Relaxed surfaces of Ba2WO5 (Cmc21)

Miller indices refer to the conventional cell with roughly a = 8.6 Å, b = 8.5 Å, c = 7.8 Å. A slab's termination, or an adsorbate's site, needn't be the most stable one. Unless it was free, the lattice is the bulk crystal's, which may come from another functional.

A (110) slab (8 Ba, 20 O and 4 W atoms), relaxed in r2SCAN with the first 10 atoms held:
32
Lattice="6.0627 0 0 0 7.7824 0 0 0 27.8737" pbc="T T F"
O 1.198 1.479 12.236
O 4.606 1.744 12.233
O 4.603 5.635 12.231
O 1.199 5.953 12.237
Ba 5.895 7.775 13.912
Ba 5.905 3.884 13.962
O 1.135 1.744 15.643
O 4.539 2.062 15.637
O 4.54 5.371 15.638
O 1.132 5.635 15.64
Ba 6.025 3.767 8.249
O 1.259 1.964 9.584
O 4.615 2.146 9.601
O 4.628 5.313 9.603
O 1.243 5.472 9.615
O 5.763 7.658 10.635
Ba 2.885 0.029 10.66
W 5.962 1.924 10.94
W 5.938 5.853 10.899
Ba 2.931 3.874 11.082
O 0.081 3.745 11.224
O 5.656 7.636 16.65
Ba 2.807 7.765 16.792
W 5.839 5.816 16.934
W 5.862 1.961 16.975
O 6.037 3.766 17.239
Ba 2.853 3.92 17.214
O 1.11 1.421 18.271
O 4.495 1.581 18.259
O 4.479 5.855 18.29
O 1.123 6.037 18.273
Ba 5.775 7.658 19.625

A (110) slab (8 Ba, 20 O and 4 W atoms), relaxed in r2SCAN with the first 12 atoms held:
32
Lattice="6.0627 0 0 0 7.7824 0 0 0 26.2484" pbc="T T F"
O 5.604 7.65 10.709
W 5.833 5.841 10.943
Ba 2.79 7.775 10.95
W 5.859 1.95 10.969
Ba 2.839 3.884 10.961
O 0.026 3.759 11.202
O 1.09 1.479 12.286
O 4.497 1.744 12.283
O 4.495 5.635 12.28
O 1.091 5.953 12.287
Ba 5.797 3.884 14.011
Ba 5.787 7.775 13.962
Ba 5.945 3.823 8.154
Ba 5.87 7.738 8.155
O 1.112 1.756 9.508
O 4.579 2.036 9.5
O 4.557 5.411 9.507
O 1.101 5.692 9.495
O 0.972 1.909 15.34
O 4.543 1.938 15.345
O 0.975 5.775 15.352
O 4.541 5.755 15.352
O 5.771 7.767 16.745
O 5.81 3.874 16.818
W 5.791 2.022 16.932
W 5.79 5.918 16.931
Ba 2.764 0.007 17.021
Ba 2.756 3.901 17.098
O 1.182 1.875 17.989
O 4.339 1.893 17.993
O 1.179 5.827 17.997
O 4.339 5.806 17.997

A (011) slab (16 Ba, 40 O and 8 W atoms), relaxed in r2SCAN with the first 26 atoms held:
64
Lattice="8.6502 0 0 0 11.5223 0 0 0 27.582" pbc="T T F"
O 1.892 0.167 12.225
O 6.758 0.167 12.225
O 2.433 5.931 12.222
O 6.217 5.931 12.222
W 0 0.294 12.388
Ba 2.149 3.164 12.381
Ba 6.501 3.164 12.381
W 4.325 6.082 12.363
Ba 2.149 8.957 12.352
Ba 6.501 8.957 12.352
O 0 10.137 13.288
O 4.325 7.545 13.476
O 0 3.993 13.639
O 4.325 4.768 13.718
O 0 1.274 13.943
O 4.325 10.148 14.067
O 1.892 2.798 15.092
O 6.758 2.798 15.092
O 2.433 8.556 15.094
O 6.217 8.556 15.094
W 0 2.949 15.233
Ba 2.176 5.824 15.222
Ba 6.474 5.824 15.222
Ba 2.176 0.031 15.251
Ba 6.474 0.031 15.251
W 4.325 8.683 15.257
O 0 10.262 7.905
O 4.325 4.624 8.213
O 0 7.292 8.595
O 4.325 1.454 9.019
W 0 9.056 9.211
W 4.325 3.291 9.41
Ba 1.943 0.532 9.514
Ba 6.708 0.532 9.514
Ba 2.24 6.137 9.456
Ba 6.411 6.137 9.456
O 2.451 3.156 9.656
O 6.199 3.156 9.656
O 1.756 8.771 9.776
O 6.894 8.771 9.776
O 0 10.441 10.617
O 4.325 6.954 10.652
O 0 1.61 11.009
O 4.325 4.143 11.084
O 4.325 6.997 16.14
O 0 4.341 16.346
O 4.325 0.838 16.448
O 0 1.603 16.568
O 0 6.931 16.61
O 4.325 9.664 16.745
O 1.879 5.527 17.834
O 6.771 5.527 17.834
O 2.446 11.195 17.844
O 6.204 11.195 17.844
Ba 2.049 2.753 18.085
Ba 6.602 2.753 18.085
W 0 5.76 18.124
Ba 2.24 8.501 18.151
Ba 6.41 8.501 18.151
W 4.325 11.429 18.157
O 0 4.048 18.975
O 4.325 1.424 19.137
O 4.325 9.893 19.23
O 0 7.121 19.304

A (101) slab (16 Ba, 40 O and 8 W atoms), relaxed in r2SCAN with the first 26 atoms held:
64
Lattice="8.497 0 0 0 11.6358 0 0 0 27.2418" pbc="T T F"
O 6.113 2.979 11.862
O 6.633 8.797 11.862
Ba 2.103 0.367 12.212
Ba 6.351 0.387 12.194
W 4.267 3.294 12.211
Ba 2.146 6.185 12.212
Ba 6.394 6.205 12.194
W 8.479 9.112 12.211
O 2.383 3.369 12.295
O 1.866 9.187 12.295
O 4.25 1.749 13.324
O 8.495 7.567 13.324
O 4.594 4.504 13.556
O 8.151 10.322 13.556
O 0.002 1.347 13.686
O 4.246 7.165 13.686
O 2.384 5.582 14.755
O 1.864 11.4 14.755
W 0.018 0.078 15.104
Ba 2.146 2.99 15.086
Ba 6.394 2.969 15.105
W 4.23 5.896 15.104
Ba 2.103 8.808 15.086
Ba 6.351 8.787 15.105
O 6.631 0.154 15.188
O 6.114 5.971 15.188
O 3.021 0.058 8.098
O 1.228 5.876 8.098
O 4.247 2.518 8.271
O 0.002 8.336 8.271
O 6.057 0.567 8.863
O 6.689 6.385 8.863
W 4.276 0.85 9.109
W 8.469 6.668 9.109
Ba 6.287 3.783 9.333
Ba 6.459 9.601 9.333
Ba 2.214 3.796 9.382
Ba 2.034 9.614 9.382
O 0.034 5.139 10.329
O 4.214 10.957 10.329
O 3.747 1.843 10.643
O 0.502 7.661 10.643
O 4.264 4.635 10.761
O 8.481 10.453 10.761
O 4.252 4.354 16.219
O 8.494 10.172 16.219
O 0.334 1.259 16.407
O 8.486 3.897 16.384
O 3.915 7.077 16.407
O 4.259 9.715 16.384
O 6.671 2.472 17.612
O 6.075 8.29 17.612
O 1.906 2.82 17.819
O 2.342 8.638 17.819
Ba 6.278 5.683 17.942
Ba 6.467 11.501 17.942
W 0.023 2.833 18.014
Ba 2.217 5.551 18.02
W 4.225 8.651 18.014
Ba 2.031 11.369 18.02
O 0.06 1.201 18.961
O 4.189 7.019 18.961
O 8.372 4.275 19.091
O 4.373 10.093 19.091

A (112) slab (32 Ba, 80 O and 16 W atoms), relaxed in r2SCAN with the first 48 atoms held:
128
Lattice="12.1253 0 0 0.2167 14.4063 0 0 0 28.8983" pbc="T T F"
W 5.967 0.145 12.296
W 12.03 0.145 12.296
Ba 6.014 3.731 12.292
Ba 12.076 3.731 12.292
W 6.05 7.37 12.282
W 12.113 7.37 12.282
Ba 6.112 10.976 12.265
Ba 12.174 10.976 12.265
O 1.415 13.189 12.611
O 7.477 13.189 12.611
O 4.711 6.133 12.831
O 10.774 6.133 12.831
O 4.822 13.334 12.832
O 10.885 13.334 12.832
O 1.307 6.3 13.102
O 7.37 6.3 13.102
O 5.82 8.544 13.678
O 11.883 8.544 13.678
O 0.134 0.926 13.944
O 6.197 0.926 13.944
Ba 2.948 1.196 13.919
Ba 9.01 1.196 13.919
Ba 3.007 8.409 13.913
Ba 9.069 8.409 13.913
O 4.648 3.123 14.449
O 10.711 3.123 14.449
O 1.24 3.264 14.673
O 7.303 3.264 14.673
O 1.351 10.465 14.674
O 7.414 10.465 14.674
O 4.755 10.642 14.939
O 10.818 10.642 14.939
Ba 6.003 5.874 15.54
Ba 12.066 5.874 15.54
W 5.942 2.269 15.556
W 12.004 2.269 15.556
W 6.075 9.451 15.57
W 12.138 9.451 15.57
Ba 6.122 13.036 15.567
Ba 12.185 13.036 15.567
O 1.306 8.088 15.886
O 7.369 8.088 15.886
O 4.603 1.032 16.106
O 10.666 1.032 16.106
O 4.714 8.233 16.107
O 10.777 8.233 16.107
O 1.199 1.199 16.377
O 7.262 1.199 16.377
O 5.919 11.255 7.218
O 12.154 10.974 7.598
O 0.476 3.898 7.868
O 6.608 3.945 8.092
O 4.718 13.725 8.168
O 10.801 6.378 8.345
O 0.849 13.788 8.332
O 4.658 6.441 8.375
O 7.664 13.097 8.41
O 1.394 6.375 8.544
W 5.983 12.479 8.476
O 7.313 6.614 8.56
Ba 5.919 8.804 8.744
Ba 11.747 1.817 8.869
W 12.08 5.281 8.913
W 0.36 12.157 8.855
W 5.982 5.387 8.975
Ba 0.255 8.585 8.953
Ba 5.481 1.843 9.118
O 5.513 11.338 9.837
O 11.041 4.013 9.947
O 1.617 11.448 9.913
O 4.778 4.184 9.961
O 11.08 12.264 9.965
O 6.087 13.91 10.466
Ba 9.077 6.388 10.558
Ba 3.346 13.538 10.62
Ba 8.915 13.742 10.58
O 0.343 5.914 10.742
Ba 3.063 6.22 10.656
O 6.482 5.858 10.777
O 4.808 8.161 11.079
O 10.887 8.254 11.104
O 1.136 1 11.17
O 10.705 1.074 11.365
O 1.36 8.445 11.467
O 7.409 8.477 11.481
O 7.345 1.379 11.633
O 4.549 1.38 11.783
Ba 2.906 3.305 17.003
O 5.712 3.418 16.972
O 11.814 3.394 16.957
Ba 9.039 10.979 17.032
Ba 8.921 3.368 17.104
Ba 3.08 10.184 17.112
O 0.313 10.352 17.141
O 6.323 10.245 17.202
O 4.588 12.272 17.66
O 11.031 12.626 17.878
O 1.207 5.366 18.004
O 7.297 5.395 17.99
O 7.158 12.735 17.989
O 10.632 5.442 18.093
O 4.614 5.545 18.238
Ba 5.916 0.834 18.706
Ba 11.905 0.781 18.682
Ba 11.468 7.907 18.705
Ba 6.64 8.004 18.735
W 11.963 4.356 18.94
W 5.879 11.673 18.897
W 5.964 4.408 18.973
O 10.481 10.237 18.981
O 1.211 12.81 19.087
O 7.253 3.035 19.184
O 1.222 3.062 19.212
W 11.88 11.549 19.203
O 10.637 3.086 19.325
O 4.55 3.183 19.385
O 4.602 10.279 19.364
O 7.259 10.561 19.605
O 1.009 10.242 19.714
Ba 2.858 5.05 20.048
O 9.011 7.776 20.095
O 5.435 12.822 20.221
Ba 8.97 5.334 20.286
O 6.178 5.314 20.513
O 12.076 5.318 20.462
Ba 2.937 11.764 20.517
O 11.208 12.08 20.756
Ba 9.157 10.066 21.029
